Relaxed crystal structures

Pd12AuSb3 (P4/mmm), relaxed in r2SCAN:
{"group": "P4/mmm", "cell": {"a": 4.006, "c": 16.024}, "sites": [["Pd", "1a", 0, 0, 0], ["Pd", "1b", 0, 0, 0.5], ["Pd", "2g", 0, 0, 0.2543], ["Pd", "4i", 0, 0.5, 0.125], ["Pd", "4i", 0, 0.5, 0.3761], ["Au", "1c", 0.5, 0.5, 0], ["Sb", "1d", 0.5, 0.5, 0.5], ["Sb", "2h", 0.5, 0.5, 0.2389]]}

CaYPd6 (Fm-3m), relaxed in r2SCAN:
{"group": "Fm-3m", "cell": {"a": 8.184}, "sites": [["Ca", "4a", 0, 0, 0], ["Y", "4b", 0.5, 0.5, 0.5], ["Pd", "24d", 0, 0.25, 0.25]]}

Y8Pd24B (Pm-3m), relaxed in r2SCAN:
{"group": "Pm-3m", "cell": {"a": 8.219}, "sites": [["B", "1a", 0, 0, 0], ["Y", "8g", 0.2529, 0.2529, 0.2529], ["Pd", "6e", 0.2585, 0, 0], ["Pd", "6f", 0.2499, 0.5, 0.5], ["Pd", "12h", 0.2514, 0.5, 0]]}

Y4Rh3Pd9 (Pm-3m), relaxed in r2SCAN:
{"group": "Pm-3m", "cell": {"a": 8.159}, "sites": [["Y", "8g", 0.2477, 0.2477, 0.2477], ["Rh", "6e", 0.2456, 0, 0], ["Pd", "6f", 0.25, 0.5, 0.5], ["Pd", "12h", 0.2492, 0.5, 0]]}

Y8Rh3Pd21 (Fm-3m), relaxed in r2SCAN:
{"group": "Fm-3m", "cell": {"a": 16.352}, "sites": [["Y", "32f", 0.124, 0.124, 0.124], ["Y", "32f", 0.3749, 0.3749, 0.3749], ["Rh", "24e", 0.1221, 0, 0], ["Pd", "24e", 0.3747, 0, 0], ["Pd", "48g", 0.1249, 0.25, 0.25], ["Pd", "96j", 0, 0.1247, 0.2494]]}

Y8Ir3Pd21 (Fm-3m), relaxed in r2SCAN:
{"group": "Fm-3m", "cell": {"a": 16.352}, "sites": [["Y", "32f", 0.1251, 0.1251, 0.1251], ["Y", "32f", 0.375, 0.375, 0.375], ["Ir", "24e", 0.1199, 0, 0], ["Pd", "24e", 0.375, 0, 0], ["Pd", "48g", 0.1247, 0.25, 0.25], ["Pd", "96j", 0, 0.1243, 0.2489]]}

Y8Rh3Pd21 (P4/mmm), relaxed in r2SCAN:
{"group": "P4/mmm", "cell": {"a": 8.174, "c": 16.355}, "sites": [["Y", "8r", 0.2478, 0.2478, 0.1239], ["Y", "8r", 0.2505, 0.2505, 0.3749], ["Rh", "4l", 0.2465, 0, 0], ["Rh", "2g", 0, 0, 0.1211], ["Pd", "4n", 0.2496, 0.5, 0], ["Pd", "4m", 0.2499, 0, 0.5], ["Pd", "4o", 0.2498, 0.5, 0.5], ["Pd", "8s", 0.2493, 0, 0.2487], ["Pd", "8t", 0.2501, 0.5, 0.2494], ["Pd", "4i", 0, 0.5, 0.1241], ["Pd", "2h", 0.5, 0.5, 0.1247], ["Pd", "2g", 0, 0, 0.3742], ["Pd", "4i", 0, 0.5, 0.3742], ["Pd", "2h", 0.5, 0.5, 0.3747]]}

Ac8Rh3Pd21 (P4/mmm), relaxed in r2SCAN:
{"group": "P4/mmm", "cell": {"a": 8.554, "c": 17.119}, "sites": [["Ac", "8r", 0.2455, 0.2455, 0.1223], ["Ac", "8r", 0.2505, 0.2505, 0.3743], ["Rh", "4l", 0.2537, 0, 0], ["Rh", "2g", 0, 0, 0.1213], ["Pd", "4n", 0.2515, 0.5, 0], ["Pd", "4m", 0.2502, 0, 0.5], ["Pd", "4o", 0.2498, 0.5, 0.5], ["Pd", "8s", 0.249, 0, 0.2503], ["Pd", "8t", 0.2506, 0.5, 0.2492], ["Pd", "4i", 0, 0.5, 0.1259], ["Pd", "2h", 0.5, 0.5, 0.1255], ["Pd", "2g", 0, 0, 0.3753], ["Pd", "4i", 0, 0.5, 0.3746], ["Pd", "2h", 0.5, 0.5, 0.3749]]}

Y8Ru3Pd21 (Fm-3m), relaxed in r2SCAN:
{"group": "Fm-3m", "cell": {"a": 16.376}, "sites": [["Y", "32f", 0.1272, 0.1272, 0.1272], ["Y", "32f", 0.3753, 0.3753, 0.3753], ["Ru", "24e", 0.1125, 0, 0], ["Pd", "24e", 0.3745, 0, 0], ["Pd", "48g", 0.1246, 0.25, 0.25], ["Pd", "96j", 0, 0.1241, 0.2485]]}

Y9Rh4Pd23 (P4/mmm), relaxed in r2SCAN:
{"group": "P4/mmm", "cell": {"a": 4.083, "c": 36.761}, "sites": [["Rh", "2f", 0, 0.5, 0], ["Rh", "2g", 0, 0, 0.0527], ["Y", "2h", 0.5, 0.5, 0.0537], ["Y", "2h", 0.5, 0.5, 0.1653], ["Y", "2h", 0.5, 0.5, 0.2766], ["Y", "2h", 0.5, 0.5, 0.3882], ["Y", "1d", 0.5, 0.5, 0.5], ["Pd", "2g", 0, 0, 0.1643], ["Pd", "2g", 0, 0, 0.2764], ["Pd", "2g", 0, 0, 0.3882], ["Pd", "1b", 0, 0, 0.5], ["Pd", "4i", 0, 0.5, 0.1087], ["Pd", "4i", 0, 0.5, 0.2204], ["Pd", "4i", 0, 0.5, 0.3323], ["Pd", "4i", 0, 0.5, 0.4441]]}

Y5Rh2Pd13 (P4/mmm), relaxed in r2SCAN:
{"group": "P4/mmm", "cell": {"a": 8.171, "c": 20.438}, "sites": [["Y", "8r", 0.2479, 0.2479, 0.0989], ["Y", "8r", 0.2475, 0.2475, 0.2996], ["Y", "4k", 0.2504, 0.2504, 0.5], ["Rh", "4l", 0.2457, 0, 0], ["Rh", "2g", 0, 0, 0.0974], ["Rh", "2g", 0, 0, 0.2979], ["Pd", "4n", 0.2493, 0.5, 0], ["Pd", "4i", 0, 0.5, 0.0989], ["Pd", "2h", 0.5, 0.5, 0.0995], ["Pd", "8s", 0.2498, 0, 0.1985], ["Pd", "8t", 0.2502, 0.5, 0.1993], ["Pd", "4i", 0, 0.5, 0.2991], ["Pd", "2h", 0.5, 0.5, 0.2994], ["Pd", "8s", 0.2495, 0, 0.3997], ["Pd", "8t", 0.25, 0.5, 0.3995], ["Pd", "1b", 0, 0, 0.5], ["Pd", "2e", 0, 0.5, 0.5], ["Pd", "1d", 0.5, 0.5, 0.5]]}

Y8Rh3Pd21 (P4mm), relaxed in r2SCAN:
{"group": "P4mm", "cell": {"a": 4.087, "c": 65.293}, "sites": [["Rh", "2c", 0.5, 0, 0], ["Rh", "1a", 0, 0, 0.0298], ["Y", "1b", 0.5, 0.5, 0.0296], ["Rh", "2c", 0.5, 0, 0.0596], ["Rh", "1a", 0, 0, 0.0896], ["Y", "1b", 0.5, 0.5, 0.0899], ["Pd", "2c", 0.5, 0, 0.1209], ["Pd", "1a", 0, 0, 0.1521], ["Y", "1b", 0.5, 0.5, 0.1526], ["Pd", "2c", 0.5, 0, 0.1837], ["Pd", "1a", 0, 0, 0.2151], ["Y", "1b", 0.5, 0.5, 0.2152], ["Pd", "2c", 0.5, 0, 0.2465], ["Pd", "1a", 0, 0, 0.278], ["Y", "1b", 0.5, 0.5, 0.278], ["Pd", "2c", 0.5, 0, 0.3094], ["Pd", "1a", 0, 0, 0.3408], ["Y", "1b", 0.5, 0.5, 0.3408], ["Pd", "2c", 0.5, 0, 0.3722], ["Pd", "1a", 0, 0, 0.4037], ["Y", "1b", 0.5, 0.5, 0.4037], ["Pd", "2c", 0.5, 0, 0.4351], ["Pd", "1a", 0, 0, 0.4665], ["Y", "1b", 0.5, 0.5, 0.4665], ["Pd", "2c", 0.5, 0, 0.4979], ["Pd", "1a", 0, 0, 0.5293], ["Y", "1b", 0.5, 0.5, 0.5293], ["Pd", "2c", 0.5, 0, 0.5608], ["Pd", "1a", 0, 0, 0.5922], ["Y", "1b", 0.5, 0.5, 0.5922], ["Pd", "2c", 0.5, 0, 0.6236], ["Pd", "1a", 0, 0, 0.655], ["Y", "1b", 0.5, 0.5, 0.655], ["Pd", "2c", 0.5, 0, 0.6864], ["Pd", "1a", 0, 0, 0.7179], ["Y", "1b", 0.5, 0.5, 0.7179], ["Pd", "2c", 0.5, 0, 0.7493], ["Pd", "1a", 0, 0, 0.7807], ["Y", "1b", 0.5, 0.5, 0.7807], ["Pd", "2c", 0.5, 0, 0.8121], ["Pd", "1a", 0, 0, 0.8436], ["Y", "1b", 0.5, 0.5, 0.8435], ["Pd", "2c", 0.5, 0, 0.875], ["Pd", "1a", 0, 0, 0.9065], ["Y", "1b", 0.5, 0.5, 0.9062], ["Pd", "2c", 0.5, 0, 0.9377], ["Pd", "1a", 0, 0, 0.9691], ["Y", "1b", 0.5, 0.5, 0.9694]]}

Y8Rh3Pd21 (P-6m2), relaxed in r2SCAN:
{"group": "P-6m2", "cell": {"a": 5.793, "c": 18.831}, "sites": [["Y", "1a", 0, 0, 0], ["Y", "2h", "1/3", "2/3", 0.1188], ["Y", "2i", "2/3", "1/3", 0.2497], ["Y", "2g", 0, 0, 0.3765], ["Y", "1d", "1/3", "2/3", 0.5], ["Rh", "3j", 0.5123, 0.4877, 0], ["Pd", "6n", 0.835, 0.165, 0.1253], ["Pd", "6n", 0.1672, 0.8328, 0.2487], ["Pd", "6n", 0.4985, 0.5015, 0.3736], ["Pd", "3k", 0.8262, 0.1738, 0.5]]}
